Relaxed structures from a DFT study of Cu substituting for Ir at the Σ5 (310)[001] symmetric tilt grain boundary in CsCl-type IrAl

They can include metastable forms and reference structures, such as a clean host or a free molecule. Learned potentials proposed many of the starting structures, and made any amorphous part.

A slab (Al78CuIr77), relaxed in r2SCAN with the first 24 atoms held:
156
Lattice="8.9808 0 0 0 9.4666 0 0 0 38.58" pbc="T T F"
Al 1.499 7.913 16.852
Al 4.492 7.913 16.852
Al 7.486 7.913 16.852
Al 1.499 1.309 17.515
Al 4.492 1.309 17.515
Al 7.486 1.309 17.515
Ir 0.002 5.98 17.542
Ir 2.995 5.98 17.542
Ir 5.989 5.98 17.542
Al 1.499 4.112 18.808
Al 4.492 4.112 18.808
Al 7.486 4.112 18.808
Ir 0.002 9.014 18.815
Ir 2.995 9.014 18.815
Ir 5.989 9.014 18.815
Al 1.499 1.297 20.113
Al 4.492 1.297 20.113
Al 7.486 1.297 20.113
Ir 0.002 5.979 20.097
Ir 2.995 5.979 20.097
Ir 5.989 5.979 20.097
Al 1.499 7.908 20.777
Al 4.492 7.908 20.777
Al 7.486 7.908 20.777
Al 1.442 5.105 6.491
Al 4.554 5.106 6.49
Al 7.489 5.073 6.474
Ir 0.031 3.248 7.326
Ir 5.966 3.247 7.325
Cu 2.998 3.257 7.335
Al 7.487 1.293 8.032
Al 1.456 1.302 8.065
Al 4.539 1.303 8.065
Ir 2.998 6.062 8.147
Ir 6.005 6.151 8.201
Ir 8.969 6.152 8.201
Al 1.473 4.268 9.115
Al 4.523 4.267 9.115
Al 7.488 4.262 9.11
Ir 2.998 9.047 9.099
Ir 5.998 8.994 9.123
Ir 8.975 8.993 9.122
Ir 2.997 2.382 10.033
Al 1.523 7.127 9.951
Al 4.472 7.127 9.952
Al 7.487 7.116 9.998
Ir 0.004 2.345 10.088
Ir 5.991 2.345 10.087
Al 1.505 0.422 10.93
Al 4.489 0.423 10.931
Al 7.487 0.418 10.938
Ir 0.004 5.194 11.031
Ir 2.997 5.199 11.01
Ir 5.99 5.194 11.031
Al 1.505 3.266 11.923
Al 4.488 3.267 11.923
Al 7.487 3.272 11.932
Ir 0.008 7.993 11.963
Ir 2.996 7.992 11.953
Ir 5.986 7.993 11.963
Ir 0.004 1.352 12.901
Ir 2.996 1.35 12.899
Ir 5.988 1.352 12.901
Al 1.502 6.111 12.902
Al 4.49 6.111 12.902
Al 7.487 6.113 12.909
Ir 0.004 4.193 13.832
Ir 2.996 4.192 13.823
Ir 5.988 4.193 13.832
Al 1.502 8.909 13.829
Al 4.491 8.909 13.829
Al 7.486 8.909 13.827
Al 1.5 2.3 14.8
Al 4.493 2.3 14.8
Al 7.487 2.302 14.8
Ir 0.003 7.038 14.795
Ir 2.996 7.037 14.793
Ir 5.989 7.038 14.794
Ir 0.002 0.34 15.741
Ir 2.996 0.337 15.745
Ir 5.989 0.34 15.741
Al 1.499 5.125 15.732
Al 4.492 5.125 15.732
Al 7.486 5.124 15.733
Ir 0.004 3.208 16.715
Ir 2.996 3.208 16.712
Ir 5.989 3.208 16.715
Ir 0.001 3.203 20.904
Ir 2.995 3.203 20.904
Ir 5.989 3.203 20.904
Ir 0.002 0.332 21.89
Ir 2.995 0.332 21.891
Ir 5.989 0.332 21.89
Al 1.499 5.121 21.896
Al 4.492 5.121 21.896
Al 7.486 5.121 21.896
Al 1.499 2.297 22.811
Al 4.492 2.297 22.811
Al 7.486 2.297 22.811
Ir 0.002 7.03 22.853
Ir 2.996 7.03 22.853
Ir 5.989 7.03 22.853
Ir 0.002 4.184 23.79
Ir 2.996 4.184 23.79
Ir 5.989 4.184 23.79
Al 1.499 8.891 23.808
Al 4.492 8.891 23.808
Al 7.486 8.891 23.808
Ir 0.002 1.347 24.709
Ir 2.996 1.347 24.71
Ir 5.989 1.347 24.709
Al 1.499 6.099 24.735
Al 4.493 6.099 24.735
Al 7.486 6.099 24.735
Al 1.499 3.262 25.683
Al 4.492 3.262 25.683
Al 7.486 3.262 25.683
Ir 0.002 7.983 25.703
Ir 2.996 7.983 25.703
Ir 5.989 7.983 25.703
Ir 0.002 5.152 26.606
Ir 2.996 5.152 26.606
Ir 5.989 5.152 26.606
Al 1.499 0.423 26.651
Al 4.493 0.423 26.651
Al 7.486 0.423 26.651
Ir 0.003 2.341 27.537
Ir 2.996 2.341 27.538
Ir 5.99 2.341 27.537
Al 1.499 7.041 27.661
Al 4.493 7.041 27.661
Al 7.487 7.041 27.661
Ir 0.003 8.968 28.494
Ir 2.996 8.967 28.495
Ir 5.99 8.968 28.495
Al 1.499 4.287 28.592
Al 4.493 4.287 28.592
Al 7.486 4.287 28.592
Al 1.5 1.417 29.471
Al 4.493 1.417 29.471
Al 7.487 1.417 29.471
Ir 0.002 6.164 29.475
Ir 2.995 6.164 29.475
Ir 5.989 6.164 29.475
Ir 0.003 3.307 30.368
Ir 2.997 3.307 30.368
Ir 5.99 3.307 30.368
Al 1.5 7.924 30.559
Al 4.493 7.924 30.559
Al 7.487 7.924 30.559
Ir 0.004 0.409 31.244
Ir 2.997 0.409 31.244
Ir 5.991 0.409 31.244
Al 1.5 2.238 32.083
Al 4.494 2.238 32.083
Al 7.487 2.238 32.083

A slab (Al78CuIr77), relaxed in r2SCAN with the first 24 atoms held:
156
Lattice="8.9808 0 0 0 9.4666 0 0 0 38.58" pbc="T T F"
Al 1.499 7.913 16.852
Al 4.492 7.913 16.852
Al 7.486 7.913 16.852
Al 1.499 1.309 17.515
Al 4.492 1.309 17.515
Al 7.486 1.309 17.515
Ir 0.002 5.98 17.542
Ir 2.995 5.98 17.542
Ir 5.989 5.98 17.542
Al 1.499 4.112 18.808
Al 4.492 4.112 18.808
Al 7.486 4.112 18.808
Ir 0.002 9.014 18.815
Ir 2.995 9.014 18.815
Ir 5.989 9.014 18.815
Al 1.499 1.297 20.113
Al 4.492 1.297 20.113
Al 7.486 1.297 20.113
Ir 0.002 5.979 20.097
Ir 2.995 5.979 20.097
Ir 5.989 5.979 20.097
Al 1.499 7.908 20.777
Al 4.492 7.908 20.777
Al 7.486 7.908 20.777
Al 1.501 5.067 6.491
Al 4.494 5.067 6.491
Al 7.488 5.067 6.491
Ir 0.005 3.242 7.345
Ir 2.999 3.242 7.345
Ir 5.992 3.242 7.345
Al 1.5 1.298 8.037
Al 4.494 1.298 8.038
Al 7.487 1.298 8.037
Ir 0.003 6.148 8.191
Ir 2.996 6.148 8.191
Ir 5.99 6.148 8.191
Al 1.5 4.262 9.11
Al 4.494 4.262 9.11
Al 7.487 4.262 9.11
Ir 0.001 8.996 9.115
Ir 2.995 8.996 9.115
Ir 5.988 8.996 9.115
Al 1.499 7.114 9.977
Al 4.493 7.114 9.977
Al 7.487 7.114 9.977
Ir 0.003 2.337 10.098
Ir 2.997 2.337 10.098
Ir 5.99 2.337 10.098
Al 1.499 0.415 10.931
Al 4.493 0.415 10.931
Al 7.487 0.415 10.931
Ir 0.003 5.187 11.028
Ir 2.996 5.188 11.028
Ir 5.99 5.188 11.028
Al 1.499 3.264 11.93
Al 4.493 3.264 11.929
Al 7.487 3.264 11.93
Ir 0.002 7.99 11.965
Ir 2.996 7.991 11.965
Ir 5.989 7.991 11.965
Ir 0.002 1.347 12.907
Ir 2.996 1.347 12.907
Ir 5.989 1.347 12.907
Al 1.499 6.108 12.904
Al 4.493 6.108 12.904
Al 7.486 6.108 12.904
Ir 0.002 4.191 13.834
Ir 2.996 4.191 13.834
Ir 5.989 4.191 13.834
Al 1.499 8.907 13.831
Al 4.493 8.907 13.831
Al 7.486 8.907 13.831
Al 1.499 2.3 14.801
Al 4.493 2.3 14.8
Al 7.486 2.3 14.801
Ir 0.002 7.036 14.796
Ir 2.995 7.036 14.795
Ir 5.989 7.036 14.795
Ir 0.002 0.339 15.743
Ir 2.995 0.339 15.743
Ir 5.989 0.339 15.743
Al 1.499 5.124 15.733
Al 4.492 5.124 15.734
Al 7.486 5.124 15.734
Ir 0.002 3.208 16.716
Ir 2.996 3.208 16.715
Ir 5.989 3.208 16.715
Ir 0.002 3.202 20.9
Ir 2.994 3.202 20.905
Ir 5.991 3.202 20.904
Ir 0.002 0.332 21.893
Ir 2.995 0.331 21.89
Ir 5.989 0.331 21.889
Al 1.5 5.122 21.895
Al 4.493 5.121 21.895
Al 7.485 5.122 21.894
Al 1.499 2.295 22.81
Al 4.493 2.296 22.81
Al 7.486 2.295 22.81
Ir 0.003 7.03 22.858
Ir 2.997 7.03 22.855
Ir 5.989 7.03 22.855
Ir 0.003 4.183 23.788
Ir 2.996 4.186 23.792
Ir 5.99 4.186 23.792
Al 1.5 8.891 23.809
Al 4.493 8.892 23.807
Al 7.485 8.891 23.809
Ir 0.003 1.346 24.716
Ir 2.996 1.347 24.708
Ir 5.99 1.347 24.708
Al 1.501 6.099 24.731
Al 4.493 6.1 24.737
Al 7.485 6.099 24.732
Al 1.5 3.263 25.677
Al 4.493 3.264 25.682
Al 7.486 3.263 25.677
Ir 0.003 7.981 25.709
Ir 2.997 7.984 25.706
Ir 5.988 7.984 25.706
Al 4.493 0.426 26.646
Ir 0.003 5.176 26.633
Ir 2.994 5.155 26.615
Ir 5.992 5.155 26.614
Al 1.498 0.421 26.653
Al 7.489 0.421 26.652
Ir 0.003 2.348 27.533
Ir 2.995 2.341 27.534
Ir 5.992 2.341 27.533
Al 1.504 7.037 27.658
Al 4.493 7.039 27.677
Al 7.484 7.037 27.658
Ir 0.004 8.921 28.51
Ir 2.996 8.97 28.498
Ir 5.992 8.971 28.498
Al 1.49 4.281 28.573
Al 4.493 4.292 28.594
Al 7.497 4.281 28.572
Al 1.507 1.422 29.472
Al 4.494 1.447 29.467
Al 7.481 1.422 29.472
Ir 2.944 6.171 29.488
Ir 6.043 6.172 29.487
Cu 0.005 6.1 29.605
Ir 0.002 3.306 30.354
Ir 2.984 3.339 30.365
Ir 6.002 3.34 30.364
Al 4.493 7.94 30.557
Al 1.569 7.989 30.556
Al 7.421 7.991 30.551
Ir 0.004 0.392 31.231
Ir 3.022 0.455 31.252
Ir 5.966 0.454 31.252
Al 1.496 2.246 32.081
Al 7.49 2.246 32.082
Al 4.494 2.308 32.084

A slab (Al78CuIr77), relaxed in r2SCAN with the first 24 atoms held:
156
Lattice="8.9808 0 0 0 9.4666 0 0 0 38.58" pbc="T T F"
Al 1.499 7.913 16.852
Al 4.492 7.913 16.852
Al 7.486 7.913 16.852
Al 1.499 1.309 17.515
Al 4.492 1.309 17.515
Al 7.486 1.309 17.515
Ir 0.002 5.98 17.542
Ir 2.995 5.98 17.542
Ir 5.989 5.98 17.542
Al 1.499 4.112 18.808
Al 4.492 4.112 18.808
Al 7.486 4.112 18.808
Ir 0.002 9.014 18.815
Ir 2.995 9.014 18.815
Ir 5.989 9.014 18.815
Al 1.499 1.297 20.113
Al 4.492 1.297 20.113
Al 7.486 1.297 20.113
Ir 0.002 5.979 20.097
Ir 2.995 5.979 20.097
Ir 5.989 5.979 20.097
Al 1.499 7.908 20.777
Al 4.492 7.908 20.777
Al 7.486 7.908 20.777
Al 1.501 5.065 6.49
Al 4.495 5.065 6.491
Al 7.488 5.065 6.49
Ir 0.005 3.241 7.345
Ir 2.999 3.241 7.345
Ir 5.993 3.241 7.345
Al 1.501 1.296 8.037
Al 4.494 1.296 8.037
Al 7.488 1.296 8.037
Ir 0.003 6.146 8.191
Ir 2.997 6.146 8.191
Ir 5.991 6.146 8.191
Al 1.5 4.26 9.11
Al 4.494 4.26 9.11
Al 7.488 4.26 9.11
Ir 0.002 8.995 9.115
Ir 2.995 8.995 9.115
Ir 5.989 8.995 9.115
Al 1.5 7.113 9.977
Al 4.493 7.113 9.977
Al 7.487 7.113 9.977
Ir 0.004 2.336 10.098
Ir 2.997 2.336 10.098
Ir 5.991 2.336 10.098
Al 1.5 0.414 10.931
Al 4.493 0.414 10.931
Al 7.487 0.414 10.931
Ir 0.003 5.186 11.027
Ir 2.997 5.186 11.027
Ir 5.99 5.186 11.027
Al 1.5 3.263 11.929
Al 4.493 3.263 11.929
Al 7.487 3.263 11.929
Ir 0.003 7.99 11.965
Ir 2.996 7.99 11.965
Ir 5.99 7.99 11.965
Ir 0.002 1.346 12.907
Ir 2.996 1.346 12.907
Ir 5.99 1.346 12.907
Al 1.499 6.107 12.904
Al 4.493 6.107 12.904
Al 7.487 6.107 12.904
Ir 0.003 4.191 13.833
Ir 2.996 4.191 13.834
Ir 5.99 4.191 13.834
Al 1.499 8.906 13.83
Al 4.493 8.906 13.83
Al 7.486 8.906 13.831
Al 1.499 2.299 14.8
Al 4.493 2.299 14.801
Al 7.487 2.299 14.801
Ir 0.002 7.035 14.795
Ir 2.996 7.036 14.795
Ir 5.989 7.036 14.795
Ir 0.002 0.338 15.743
Ir 2.996 0.339 15.743
Ir 5.989 0.339 15.743
Al 1.499 5.124 15.733
Al 4.493 5.124 15.733
Al 7.486 5.124 15.734
Ir 0.003 3.208 16.715
Ir 2.996 3.208 16.715
Ir 5.989 3.208 16.715
Ir 0.002 3.203 20.907
Ir 2.994 3.202 20.904
Ir 5.989 3.202 20.904
Ir 0.002 0.327 21.884
Ir 2.995 0.332 21.892
Ir 5.989 0.332 21.892
Al 1.499 5.121 21.897
Al 4.492 5.12 21.896
Al 7.485 5.121 21.897
Al 1.498 2.295 22.811
Al 4.493 2.296 22.812
Al 7.486 2.295 22.811
Ir 0.002 7.029 22.857
Ir 2.996 7.03 22.855
Ir 5.989 7.03 22.854
Ir 0.002 4.185 23.794
Ir 2.996 4.183 23.791
Ir 5.989 4.183 23.791
Al 1.499 8.891 23.807
Al 4.492 8.892 23.808
Al 7.485 8.891 23.807
Ir 0.002 1.344 24.704
Ir 2.996 1.349 24.716
Ir 5.989 1.349 24.715
Al 1.501 6.099 24.737
Al 4.492 6.098 24.737
Al 7.484 6.099 24.737
Al 1.497 3.259 25.683
Al 4.493 3.264 25.686
Al 7.488 3.259 25.682
Ir 0.002 7.984 25.711
Ir 2.997 7.984 25.704
Ir 5.988 7.983 25.704
Al 1.499 0.426 26.648
Al 7.487 0.426 26.648
Ir 0.002 5.149 26.614
Ir 2.996 5.152 26.61
Ir 5.99 5.152 26.61
Al 4.493 0.428 26.652
Ir 5.994 2.353 27.55
Ir 0.003 2.348 27.571
Ir 2.992 2.354 27.55
Al 1.504 7.045 27.658
Al 4.493 7.036 27.669
Al 7.483 7.045 27.658
Ir 0.003 8.984 28.509
Ir 2.996 8.97 28.492
Ir 5.991 8.97 28.491
Al 1.477 4.283 28.59
Al 4.493 4.293 28.607
Al 7.511 4.283 28.589
Al 1.508 1.424 29.468
Al 4.494 1.436 29.463
Al 7.48 1.424 29.467
Ir 0.003 6.178 29.473
Ir 2.984 6.158 29.481
Ir 6.002 6.158 29.481
Ir 2.942 3.316 30.39
Ir 6.045 3.318 30.388
Cu 0.005 3.48 30.488
Al 7.487 7.945 30.55
Al 1.501 7.944 30.551
Al 4.493 7.897 30.561
Ir 3.019 0.405 31.229
Ir 5.971 0.405 31.228
Ir 0.003 0.49 31.252
Al 1.573 2.193 32.12
Al 7.414 2.193 32.122
Al 4.495 2.26 32.078

A slab (Al78CuIr77), relaxed in r2SCAN with the first 24 atoms held:
156
Lattice="8.9808 0 0 0 9.4666 0 0 0 38.58" pbc="T T F"
Al 1.499 7.913 16.852
Al 4.492 7.913 16.852
Al 7.486 7.913 16.852
Al 1.499 1.309 17.515
Al 4.492 1.309 17.515
Al 7.486 1.309 17.515
Ir 0.002 5.98 17.542
Ir 2.995 5.98 17.542
Ir 5.989 5.98 17.542
Al 1.499 4.112 18.808
Al 4.492 4.112 18.808
Al 7.486 4.112 18.808
Ir 0.002 9.014 18.815
Ir 2.995 9.014 18.815
Ir 5.989 9.014 18.815
Al 1.499 1.297 20.113
Al 4.492 1.297 20.113
Al 7.486 1.297 20.113
Ir 0.002 5.979 20.097
Ir 2.995 5.979 20.097
Ir 5.989 5.979 20.097
Al 1.499 7.908 20.777
Al 4.492 7.908 20.777
Al 7.486 7.908 20.777
Al 1.482 4.958 6.523
Al 4.513 4.96 6.521
Al 7.489 5.112 6.474
Ir 6.04 3.243 7.358
Ir 8.937 3.243 7.358
Al 7.486 1.246 8.028
Al 1.45 1.379 8.104
Al 4.545 1.379 8.103
Ir 2.998 6.037 8.13
Ir 0.011 6.133 8.206
Ir 5.983 6.133 8.205
Al 1.524 4.204 9.072
Al 4.471 4.204 9.072
Al 7.488 4.283 9.14
Ir 0.005 8.986 9.126
Ir 5.986 8.987 9.127
Ir 2.998 9.09 9.092
Al 1.538 7.124 9.939
Al 4.456 7.124 9.938
Al 7.487 7.108 9.98
Ir 5.997 2.341 10.104
Ir 8.978 2.34 10.105
Ir 2.997 2.371 10.069
Al 1.5 0.418 10.943
Al 4.493 0.418 10.944
Al 7.487 0.409 10.937
Ir 0.016 5.187 11.026
Ir 2.997 5.191 11.003
Ir 5.979 5.186 11.026
Al 1.502 3.264 11.932
Al 4.491 3.264 11.932
Al 7.487 3.276 11.94
Ir 2.997 7.988 11.946
Ir 0.008 7.987 11.961
Ir 5.985 7.987 11.961
Ir 0.003 1.346 12.909
Ir 2.996 1.339 12.918
Ir 5.99 1.347 12.909
Al 1.505 6.105 12.895
Al 4.488 6.105 12.895
Al 7.487 6.105 12.895
Ir 0.004 4.191 13.836
Ir 2.996 4.189 13.826
Ir 5.988 4.191 13.836
Al 1.5 8.903 13.83
Al 4.492 8.903 13.83
Al 7.486 8.902 13.825
Al 1.499 2.296 14.803
Al 4.493 2.296 14.803
Al 7.487 2.299 14.803
Ir 0.003 7.033 14.792
Ir 2.996 7.033 14.789
Ir 5.989 7.033 14.792
Ir 0.002 0.337 15.743
Ir 5.989 0.336 15.743
Al 1.5 5.124 15.733
Al 4.492 5.124 15.733
Al 7.486 5.124 15.733
Ir 2.996 0.33 15.753
Ir 0.003 3.208 16.716
Ir 2.996 3.207 16.714
Ir 5.989 3.208 16.716
Ir 0.002 3.202 20.904
Ir 2.995 3.203 20.907
Ir 5.989 3.203 20.906
Ir 0.002 0.33 21.889
Ir 2.996 0.331 21.892
Ir 5.989 0.331 21.891
Al 1.499 5.119 21.896
Al 4.492 5.119 21.896
Al 7.486 5.12 21.895
Al 1.499 2.294 22.812
Al 4.492 2.295 22.812
Al 7.486 2.294 22.811
Ir 0.002 7.029 22.852
Ir 2.996 7.028 22.853
Ir 5.989 7.029 22.853
Ir 0.002 4.181 23.788
Ir 2.996 4.183 23.794
Ir 5.989 4.183 23.794
Al 1.5 8.891 23.806
Al 4.492 8.891 23.807
Al 7.485 8.891 23.805
Ir 0.002 1.344 24.709
Ir 2.997 1.345 24.714
Ir 5.988 1.345 24.714
Al 1.499 6.097 24.73
Al 4.493 6.096 24.734
Al 7.486 6.098 24.73
Al 1.5 3.257 25.681
Al 4.493 3.259 25.687
Al 7.486 3.257 25.682
Ir 0.002 7.981 25.699
Ir 2.997 7.98 25.702
Ir 5.988 7.981 25.702
Ir 0.002 5.148 26.6
Ir 2.992 5.156 26.612
Ir 5.993 5.156 26.613
Al 1.502 0.416 26.651
Al 4.493 0.418 26.655
Al 7.484 0.416 26.651
Ir 0.003 2.336 27.532
Ir 2.991 2.334 27.547
Ir 5.994 2.334 27.547
Al 1.49 7.043 27.651
Al 4.493 7.036 27.666
Al 7.496 7.043 27.651
Ir 0.003 8.964 28.495
Ir 2.999 8.955 28.503
Ir 5.987 8.955 28.503
Al 1.489 4.289 28.586
Al 4.493 4.266 28.557
Al 7.496 4.289 28.586
Al 1.491 1.399 29.468
Al 4.493 1.423 29.474
Al 7.495 1.399 29.468
Ir 0.002 6.173 29.474
Ir 2.991 6.154 29.489
Ir 5.995 6.154 29.491
Ir 0.002 3.294 30.36
Ir 2.978 3.327 30.375
Ir 6.006 3.326 30.375
Al 1.512 7.93 30.566
Al 4.492 7.917 30.607
Al 7.475 7.931 30.566
Ir 0.003 0.4 31.247
Ir 3.004 0.433 31.248
Ir 5.982 0.432 31.247
Cu 4.491 5.163 31.349
Al 1.488 2.232 32.084
Al 7.498 2.232 32.084
Al 4.493 2.277 32.086
